Relaxed structures: P-3m1 BaMg2Bi2(0001) on Pm-3m BaSnO3(110)

5 cells of BaMg2Bi2(0001) on 4 of BaSnO3(110), with [1-100] along [001]; the film is strained by −2.0% and −4.0% in the plane and +2.2% along its normal. The learned potential PET-MAD placed the film on the substrate, for up to three pairs of terminations. DFT then relaxed up to 6 Å on each side of the interface, with the rest of the substrate held and the rest of the film rigid, and the same atoms of each slab alone.

The interface (43 Ba, 30 Bi, 30 Mg, 84 O and 28 Sn atoms), relaxed in r2SCAN+rVV10:
215
Lattice="-8.2465 0 0 -4.1233 -11.6624 0 0 0 60.48" pbc="T T F"
O -10.307 -7.192 7.735
O -6.184 -7.192 7.735
O -6.184 -1.361 7.735
O -2.061 -1.361 7.735
Ba -8.245 -5.979 8.743
Ba -4.122 -5.979 8.743
Ba -8.245 -0.147 8.743
Ba -4.122 -0.147 8.743
O -8.245 -9.041 8.887
O -4.122 -9.041 8.887
O -8.245 -3.21 8.887
O -4.122 -3.21 8.887
Sn -10.307 -8.688 8.984
Sn -6.183 -8.688 8.984
Sn -6.183 -2.857 8.984
Sn -2.06 -2.857 8.984
O -10.308 -10.358 10.183
O -6.185 -10.358 10.183
O -6.185 -4.527 10.183
O -2.061 -4.527 10.183
O -10.312 -7.433 10.555
O -6.188 -7.433 10.555
O -6.188 -1.601 10.555
O -2.065 -1.601 10.555
O -8.247 -11.645 11.814
O -4.124 -11.645 11.814
Sn -10.309 -5.837 11.818
O -8.247 -5.814 11.814
Sn -6.185 -5.837 11.818
O -4.124 -5.814 11.814
Sn -6.185 -0.006 11.818
Sn -2.062 -0.006 11.818
Ba -8.249 -8.774 11.865
Ba -4.126 -8.774 11.865
Ba -8.249 -2.942 11.865
Ba -4.126 -2.942 11.865
O -10.308 -10.205 13.287
O -6.185 -10.205 13.287
O -10.308 -7.289 13.287
O -6.185 -7.289 13.287
O -6.185 -4.373 13.287
O -2.062 -4.373 13.287
O -6.185 -1.458 13.287
O -2.062 -1.458 13.287
Sn -10.308 -8.747 14.745
O -8.246 -8.747 14.745
Sn -6.185 -8.747 14.745
O -4.123 -8.747 14.745
Ba -8.247 -5.831 14.745
Ba -4.123 -5.831 14.745
O -8.247 -2.916 14.745
Sn -6.185 -2.916 14.745
O -4.123 -2.916 14.745
Sn -2.062 -2.916 14.745
Ba -4.123 0 14.745
Ba 0 0 14.745
O -10.308 -10.205 16.203
O -6.185 -10.205 16.203
O -10.308 -7.289 16.203
O -6.185 -7.289 16.203
O -6.185 -4.373 16.203
O -2.062 -4.373 16.203
O -6.185 -1.458 16.203
O -2.062 -1.458 16.203
Ba -8.246 -8.747 17.661
Ba -4.123 -8.747 17.661
O -8.247 -5.831 17.661
Sn -6.185 -5.831 17.661
O -4.123 -5.831 17.661
Sn -2.062 -5.831 17.661
Ba -8.247 -2.916 17.661
Ba -4.123 -2.916 17.661
Sn -6.185 0 17.661
O -4.123 0 17.661
Sn -2.062 0 17.661
O 0 0 17.661
O -10.308 -10.205 19.118
O -6.185 -10.205 19.118
O -10.308 -7.289 19.118
O -6.185 -7.289 19.118
O -6.185 -4.373 19.118
O -2.062 -4.373 19.118
O -6.185 -1.458 19.118
O -2.062 -1.458 19.118
Sn -10.308 -8.747 20.576
O -8.246 -8.747 20.576
Sn -6.185 -8.747 20.576
O -4.123 -8.747 20.576
Ba -8.247 -5.831 20.576
Ba -4.123 -5.831 20.576
O -8.247 -2.916 20.576
Sn -6.185 -2.916 20.576
O -4.123 -2.916 20.576
Sn -2.062 -2.916 20.576
Ba -4.123 0 20.576
Ba 0 0 20.576
O -10.308 -10.205 22.034
O -6.185 -10.205 22.034
O -10.308 -7.289 22.034
O -6.185 -7.289 22.034
O -6.185 -4.373 22.034
O -2.062 -4.373 22.034
O -6.185 -1.458 22.034
O -2.062 -1.458 22.034
Ba -8.269 -2.927 23.444
Ba -4.094 -2.931 23.448
Sn -10.303 -11.655 23.485
Sn -6.18 -11.656 23.488
Ba -8.307 -8.787 23.549
Ba -4.051 -8.78 23.543
Sn -10.304 -5.866 23.532
O -8.248 -5.801 23.502
Sn -6.182 -5.847 23.458
O -4.115 -5.826 23.498
O -8.252 -0.025 23.5
O -4.107 -0.014 23.493
O -6.204 -7.328 24.822
O -2.074 -1.553 24.802
O -6.16 -1.507 24.879
O -10.298 -10.318 24.995
O -10.275 -7.376 24.966
O -6.163 -4.479 25.05
O -6.169 -10.36 25.11
O -2.075 -4.456 25.072
O -4.183 -8.837 26.325
Sn -6.17 -8.66 26.325
O -8.259 -3.115 26.308
Sn -6.182 -2.901 26.278
Sn -2.049 -2.823 26.335
Ba -12.292 -11.645 26.443
O -8.147 -8.897 26.392
Ba -8.236 -5.916 26.402
Ba -4.13 -5.908 26.412
O -4.096 -3.092 26.393
Ba -4.174 -0.018 26.437
Sn -10.297 -8.688 26.753
O -2.036 -1.272 27.588
O -6.176 -7.202 27.685
O -10.315 -6.76 27.68
O -6.219 -1.695 27.808
Mg -10.219 -9.967 29.527
Mg -6.071 -7.646 29.527
Mg -10.325 -6.053 29.453
Mg -6.172 -2.636 29.491
Mg -1.97 -1.083 29.488
Bi -4.721 -10.192 30.342
Bi -4.685 -5.218 30.441
Bi -8.834 -3.456 30.42
Bi -4.564 -0.57 30.681
Bi -8.65 -7.905 30.842
Ba -7.394 -0.818 32.745
Ba -3.288 -7.809 32.768
Ba -3.214 -3.121 32.83
Ba -7.316 -5.457 32.876
Ba -7.246 -10.145 32.965
Bi -10.073 -10.14 35.127
Bi -5.95 -7.807 35.127
Bi -10.073 -5.475 35.127
Bi -5.95 -3.143 35.127
Bi -1.827 -0.81 35.127
Mg -4.561 -10.14 36.111
Mg -8.684 -7.807 36.111
Mg -4.561 -5.475 36.111
Mg -8.684 -3.142 36.111
Mg -4.561 -0.81 36.111
Mg -10.089 -10.14 38.09
Mg -5.966 -7.808 38.09
Mg -10.089 -5.475 38.09
Mg -5.966 -3.143 38.09
Mg -1.843 -0.81 38.09
Bi -4.577 -10.14 39.075
Bi -8.701 -7.807 39.075
Bi -4.577 -5.474 39.075
Bi -8.701 -3.142 39.075
Bi -4.577 -0.81 39.075
Ba -7.324 -10.139 41.319
Ba -3.201 -7.807 41.319
Ba -7.324 -5.474 41.319
Ba -3.201 -3.142 41.319
Ba -7.324 -0.809 41.319
Bi -10.073 -10.14 43.561
Bi -5.95 -7.807 43.561
Bi -10.073 -5.475 43.561
Bi -5.95 -3.143 43.561
Bi -1.827 -0.81 43.561
Mg -4.561 -10.14 44.545
Mg -8.684 -7.807 44.545
Mg -4.561 -5.475 44.545
Mg -8.684 -3.142 44.545
Mg -4.561 -0.81 44.545
Mg -10.089 -10.14 46.524
Mg -5.966 -7.808 46.524
Mg -10.089 -5.475 46.524
Mg -5.966 -3.143 46.524
Mg -1.843 -0.81 46.524
Bi -4.577 -10.14 47.509
Bi -8.701 -7.807 47.509
Bi -4.577 -5.474 47.509
Bi -8.701 -3.142 47.509
Bi -4.577 -0.81 47.509
Ba -7.307 -10.14 49.769
Ba -3.183 -7.807 49.769
Ba -7.307 -5.475 49.769
Ba -3.183 -3.142 49.769
Ba -7.307 -0.81 49.769
Bi -10.051 -10.147 52.113
Bi -5.928 -7.814 52.113
Bi -10.051 -5.482 52.113
Bi -5.928 -3.149 52.113
Bi -1.804 -0.817 52.113
Mg -4.537 -10.144 52.771
Mg -8.66 -7.811 52.771
Mg -4.537 -5.479 52.771
Mg -8.66 -3.146 52.771
Mg -4.537 -0.814 52.771

The strained slab of P-3m1 BaMg2Bi2(0001) alone (15 Ba, 30 Bi and 30 Mg atoms), relaxed in r2SCAN+rVV10:
75
Lattice="-8.2465 0 0 -4.1233 -11.6624 0 0 0 36" pbc="T T F"
Mg -9.979 -10.295 6.548
Mg -5.856 -7.959 6.545
Mg -9.98 -5.627 6.547
Mg -5.857 -3.294 6.544
Mg -1.731 -0.961 6.547
Bi -4.46 -10.291 7.211
Bi -8.585 -7.961 7.208
Bi -4.46 -5.628 7.21
Bi -8.584 -3.295 7.21
Bi -4.46 -0.966 7.213
Ba -7.2 -10.291 9.556
Ba -3.077 -7.959 9.557
Ba -7.201 -5.627 9.556
Ba -3.079 -3.292 9.557
Ba -7.201 -0.962 9.559
Bi -9.929 -10.292 11.812
Bi -5.805 -7.959 11.812
Bi -9.929 -5.627 11.812
Bi -5.805 -3.294 11.812
Bi -1.682 -0.962 11.812
Mg -4.416 -10.291 12.796
Mg -8.54 -7.959 12.796
Mg -4.416 -5.626 12.796
Mg -8.54 -3.294 12.796
Mg -4.416 -0.962 12.796
Mg -9.945 -10.292 14.775
Mg -5.821 -7.959 14.775
Mg -9.945 -5.627 14.775
Mg -5.821 -3.294 14.775
Mg -1.698 -0.962 14.775
Bi -4.433 -10.291 15.76
Bi -8.556 -7.959 15.76
Bi -4.433 -5.626 15.76
Bi -8.556 -3.294 15.76
Bi -4.433 -0.961 15.76
Ba -7.18 -10.291 18.004
Ba -3.056 -7.958 18.004
Ba -7.18 -5.626 18.004
Ba -3.056 -3.294 18.004
Ba -7.18 -0.961 18.004
Bi -9.929 -10.292 20.246
Bi -5.805 -7.959 20.246
Bi -9.929 -5.627 20.246
Bi -5.805 -3.294 20.246
Bi -1.682 -0.962 20.246
Mg -4.416 -10.291 21.23
Mg -8.54 -7.959 21.23
Mg -4.416 -5.626 21.23
Mg -8.54 -3.294 21.23
Mg -4.416 -0.962 21.23
Mg -9.945 -10.292 23.209
Mg -5.821 -7.959 23.209
Mg -9.945 -5.627 23.209
Mg -5.821 -3.294 23.209
Mg -1.698 -0.962 23.209
Bi -4.433 -10.291 24.194
Bi -8.556 -7.959 24.194
Bi -4.433 -5.626 24.194
Bi -8.556 -3.294 24.194
Bi -4.433 -0.961 24.194
Ba -7.162 -10.291 26.454
Ba -3.039 -7.959 26.454
Ba -7.162 -5.626 26.454
Ba -3.039 -3.294 26.454
Ba -7.162 -0.961 26.454
Bi -9.906 -10.298 28.798
Bi -5.783 -7.966 28.798
Bi -9.906 -5.634 28.798
Bi -5.783 -3.301 28.798
Bi -1.66 -0.969 28.798
Mg -4.392 -10.295 29.456
Mg -8.515 -7.963 29.456
Mg -4.392 -5.63 29.456
Mg -8.515 -3.298 29.456
Mg -4.392 -0.966 29.456
